Relaxed structures: Fd-3m MgIn2S4(100) on I-42d SiO2(100)

2 cells of MgIn2S4(100) on 3 of SiO2(100), with [011] along [001]; the film is strained by −3.7% and −4.1% in the plane and +5.1% along its normal. The learned potential PET-MAD placed the film on the substrate, for up to three pairs of terminations. DFT then relaxed up to 6 Å on each side of the interface, with the rest of the substrate held and the rest of the film rigid, and the same atoms of each slab alone.

The interface (28 In, 14 Mg, 96 O, 56 S and 48 Si atoms), relaxed in r2SCAN+rVV10:
242
Lattice="0 7.2981 0 -14.6569 0 0 0 0 53.76" pbc="T T F"
O -10.569 0.757 6.907
O -5.684 0.757 6.907
O -0.798 0.757 6.907
O -13.589 2.741 7.581
O -8.704 2.741 7.581
O -3.818 2.741 7.581
Si -9.939 1.635 7.965
Si -5.054 1.635 7.965
Si -0.168 1.635 7.965
Si -12.487 3.279 8.545
Si -7.601 3.279 8.545
Si -2.716 3.279 8.545
O -11.031 2.753 8.694
O -6.146 2.753 8.694
O -1.26 2.753 8.694
O -14.115 1.015 9.343
O -9.229 1.015 9.343
O -4.343 1.015 9.343
O -12.794 4.591 9.365
O -7.909 4.591 9.365
O -3.023 4.591 9.365
O -10.913 6.358 10.022
O -6.028 6.358 10.022
O -1.142 6.358 10.022
Si -14.616 0.046 10.529
Si -9.73 0.046 10.529
Si -4.845 0.046 10.529
Si -12.168 5.525 10.574
Si -7.282 5.525 10.574
Si -2.396 5.525 10.574
O -13.365 6.47 11.065
O -8.48 6.47 11.065
O -3.594 6.47 11.065
O -10.299 0.913 11.77
O -5.414 0.913 11.77
O -0.528 0.913 11.77
O -11.689 4.554 11.762
O -6.803 4.554 11.762
O -1.917 4.554 11.762
O -13.435 2.737 12.468
O -8.55 2.737 12.468
O -3.664 2.737 12.468
Si -9.771 1.825 12.995
Si -4.886 1.825 12.995
Si 0 1.825 12.995
Si -12.214 3.649 12.995
Si -7.329 3.649 12.995
Si -2.443 3.649 12.995
O -10.993 2.737 13.523
O -6.107 2.737 13.523
O -1.221 2.737 13.523
O -14.13 0.912 14.217
O -9.244 0.912 14.217
O -4.359 0.912 14.217
O -12.741 4.561 14.217
O -7.856 4.561 14.217
O -2.97 4.561 14.217
O -10.993 6.386 14.911
O -6.107 6.386 14.911
O -1.221 6.386 14.911
Si -9.771 0 15.438
Si -4.886 0 15.438
Si 0 0 15.438
Si -12.214 5.474 15.438
Si -7.329 5.474 15.438
Si -2.443 5.474 15.438
O -13.435 6.386 15.965
O -8.55 6.386 15.965
O -3.664 6.386 15.965
O -10.299 0.912 16.66
O -5.413 0.912 16.66
O -0.527 0.912 16.66
O -11.687 4.561 16.66
O -6.801 4.561 16.66
O -1.916 4.561 16.66
O -13.435 2.737 17.354
O -8.55 2.737 17.354
O -3.664 2.737 17.354
Si -9.771 1.825 17.881
Si -4.886 1.825 17.881
Si 0 1.825 17.881
Si -12.214 3.649 17.881
Si -7.329 3.649 17.881
Si -2.443 3.649 17.881
O -10.993 2.737 18.408
O -6.107 2.737 18.408
O -1.221 2.737 18.408
O -14.13 0.912 19.102
O -9.244 0.912 19.102
O -4.359 0.912 19.102
O -12.741 4.561 19.102
O -7.856 4.561 19.102
O -2.97 4.561 19.102
O -10.993 6.386 19.797
O -6.107 6.386 19.797
O -1.221 6.386 19.797
Si -9.771 0 20.324
Si -4.886 0 20.324
Si 0 0 20.324
Si -12.214 5.474 20.324
Si -7.329 5.474 20.324
Si -2.443 5.474 20.324
O -13.444 6.378 20.85
O -8.555 6.375 20.861
O -3.653 6.404 20.851
O -10.306 0.926 21.537
O -5.462 0.881 21.541
O -0.451 0.995 21.518
O -11.71 4.549 21.542
O -6.719 4.562 21.512
O -1.986 4.557 21.577
O -8.448 2.695 22.062
O -3.603 2.562 22.218
O -13.334 2.736 22.55
Si -9.69 1.87 22.692
Si -7.269 3.606 22.684
Si -4.875 1.733 22.77
Si -14.626 1.819 22.824
Si -2.465 3.568 22.758
Si -12.107 3.743 22.889
O -6.053 2.712 23.291
O -10.82 2.847 23.295
O -1.177 2.778 23.307
O -9.062 0.976 23.891
O -7.889 4.485 23.878
O -4.389 0.738 23.958
O -14.345 0.767 24.007
O -3.111 4.333 24.034
O -12.501 4.792 24.047
O -1.282 6.024 24.687
O -6.266 6.393 24.744
O -11.214 7.05 24.709
Si -9.712 0.169 25.139
Si -7.457 5.362 25.172
Si -4.956 7.189 25.213
Si -0.244 7.172 25.226
Si -2.562 5.227 25.256
Si -12.151 5.815 25.281
O -8.749 6.253 25.553
O -3.831 6.131 25.766
O -13.606 6.401 25.809
O -6.942 4.409 26.342
S -1.624 0.982 26.441
O -11.345 5.175 26.455
O -2.157 4.374 26.602
S -5.288 1.303 26.775
S -9.694 1.563 26.777
S -12.824 2.363 26.841
In -7.45 2.533 26.856
In -0.458 3.055 26.997
Mg -11.591 4.269 28.021
Mg -3.437 4.507 28.079
S -7.526 6.375 29.08
S -0.116 6.539 29.124
In -12.988 1.074 29.208
S -7.486 2.642 29.37
In -5.721 0.749 29.482
In -9.34 0.75 29.508
S -3.84 2.597 29.547
S -0.363 2.902 29.509
S -11.282 6.389 29.525
In -1.938 0.847 29.591
S -3.796 6.346 29.573
S -11.068 2.686 29.77
Mg -7.567 4.672 30.811
Mg -0.166 4.904 30.923
S -13.028 0.917 32.078
S -5.639 0.893 32.111
S -9.375 0.84 32.154
S -2.083 0.895 32.177
In -11.248 6.366 32.2
In -11.186 2.68 32.343
In -3.86 2.752 32.252
In -3.873 6.359 32.326
S -5.677 4.548 32.404
S -9.398 4.555 32.432
S -2.06 4.576 32.441
S -12.999 4.543 32.464
Mg -7.508 0.922 33.693
Mg -0.18 0.922 33.693
S -11.191 2.79 34.97
S -3.862 2.79 34.97
S -11.163 6.358 34.963
S -3.835 6.358 34.963
In -13.008 4.574 35.112
In -9.344 4.577 35.108
In -5.68 4.574 35.112
In -2.016 4.577 35.108
S -7.528 2.789 35.252
S -0.2 2.789 35.252
S -7.497 6.359 35.26
S -0.169 6.359 35.26
Mg -11.171 0.923 36.529
Mg -3.843 0.923 36.529
S -13.047 4.587 37.797
S -9.301 4.562 37.792
S -5.718 4.587 37.797
S -1.973 4.562 37.792
In -7.513 2.749 37.937
In -0.184 2.749 37.937
In -7.509 6.397 37.943
In -0.18 6.397 37.943
S -13.049 0.94 38.081
S -9.3 0.911 38.087
S -5.721 0.94 38.081
S -1.971 0.911 38.087
Mg -11.173 4.571 39.351
Mg -3.844 4.571 39.351
S -7.486 2.796 40.582
S -0.158 2.796 40.582
S -7.518 6.519 40.639
S -0.189 6.519 40.639
S -11.151 6.538 40.723
S -3.823 6.538 40.723
In -12.992 1.038 40.806
In -5.664 1.038 40.806
In -9.32 1.054 40.77
In -1.992 1.054 40.77
S -11.139 2.806 41.053
S -3.811 2.806 41.053
Mg -7.709 4.602 42.15
Mg -0.38 4.602 42.15
In -11.138 6.409 43.219
In -3.81 6.409 43.219
S -12.947 0.885 43.439
S -5.619 0.885 43.439
S -9.345 0.99 43.497
S -2.016 0.99 43.497
S -13.012 4.66 43.59
S -5.684 4.66 43.59
S -9.374 4.794 43.928
S -2.046 4.794 43.928
In -11.136 2.773 43.959
In -3.808 2.773 43.959
Mg -7.535 6.96 44.606
Mg -0.207 6.96 44.606
In -13.071 4.599 46.182
In -5.743 4.599 46.182
S -11.625 2.771 46.421
S -4.296 2.771 46.421
S -14.283 6.449 46.864
S -6.954 6.449 46.864

The strained slab of Fd-3m MgIn2S4(100) alone (28 In, 14 Mg and 56 S atoms), relaxed in r2SCAN+rVV10:
98
Lattice="0 7.2981 0 -14.6569 0 0 0 0 34.56" pbc="T T F"
S -12.67 4.526 6.937
S -5.72 4.491 6.87
S -2.132 3.567 7.419
S -9.529 2.38 7.647
In -7.462 3.538 8.017
In -14.59 4.371 8.244
Mg -3.994 4.839 8.484
Mg -11.131 4.118 8.656
In -2.358 1.91 9.303
S -3.712 7.138 9.516
S -7.478 6.638 9.888
In -9.402 1.049 9.961
S -0.308 6.192 9.995
S -0.096 2.492 10.146
S -11.06 6.301 10.231
In -5.706 1.058 10.447
S -7.512 2.86 10.444
In -13.112 0.508 10.508
S -11.406 2.532 10.528
S -4.1 3.229 10.477
Mg -0.108 4.465 11.694
Mg -7.441 4.981 11.71
S -1.998 1.006 12.843
S -9.316 0.863 12.889
S -12.931 0.733 13.036
S -5.558 0.974 12.98
In -11.03 6.293 13.027
In -11.131 2.637 13.121
In -3.746 2.83 13.082
S -5.531 4.734 13.243
S -12.896 4.498 13.253
S -9.29 4.491 13.253
S -1.966 4.641 13.264
In -3.679 6.535 13.256
Mg -7.504 0.929 14.514
Mg -0.176 0.929 14.514
S -11.186 2.797 15.791
S -3.857 2.797 15.791
S -11.159 6.366 15.784
S -3.83 6.366 15.784
In -13.004 4.581 15.933
In -9.34 4.584 15.929
In -5.675 4.581 15.933
In -2.011 4.584 15.929
S -7.524 2.796 16.073
S -0.195 2.796 16.073
S -7.492 6.366 16.081
S -0.164 6.366 16.081
Mg -11.167 0.93 17.35
Mg -3.838 0.93 17.35
S -13.042 4.594 18.618
S -9.297 4.569 18.613
S -5.714 4.594 18.618
S -1.968 4.569 18.613
In -7.508 2.756 18.758
In -0.18 2.756 18.758
In -7.504 6.404 18.764
In -0.176 6.404 18.764
S -13.044 0.947 18.902
S -9.295 0.918 18.908
S -5.716 0.947 18.902
S -1.967 0.918 18.908
Mg -11.168 4.578 20.172
Mg -3.84 4.578 20.172
S -7.482 2.803 21.403
S -0.153 2.803 21.403
S -11.147 6.545 21.544
S -7.513 6.526 21.46
S -3.818 6.545 21.544
S -0.185 6.526 21.46
In -12.988 1.046 21.627
In -5.659 1.046 21.627
In -9.316 1.061 21.591
In -1.987 1.061 21.591
S -11.134 2.813 21.874
S -3.806 2.813 21.874
Mg -7.704 4.609 22.971
Mg -0.376 4.609 22.971
In -11.134 6.416 24.04
In -3.805 6.416 24.04
S -12.943 0.892 24.26
S -5.614 0.892 24.26
S -9.34 0.998 24.318
S -2.012 0.998 24.318
S -13.008 4.667 24.411
S -5.68 4.667 24.411
S -9.37 4.801 24.749
S -2.042 4.801 24.749
In -11.132 2.781 24.78
In -3.803 2.781 24.78
Mg -7.531 6.967 25.427
Mg -0.202 6.967 25.427
In -13.067 4.606 27.003
In -5.738 4.606 27.003
S -11.62 2.778 27.242
S -4.292 2.778 27.242
S -14.278 6.457 27.685
S -6.95 6.457 27.685
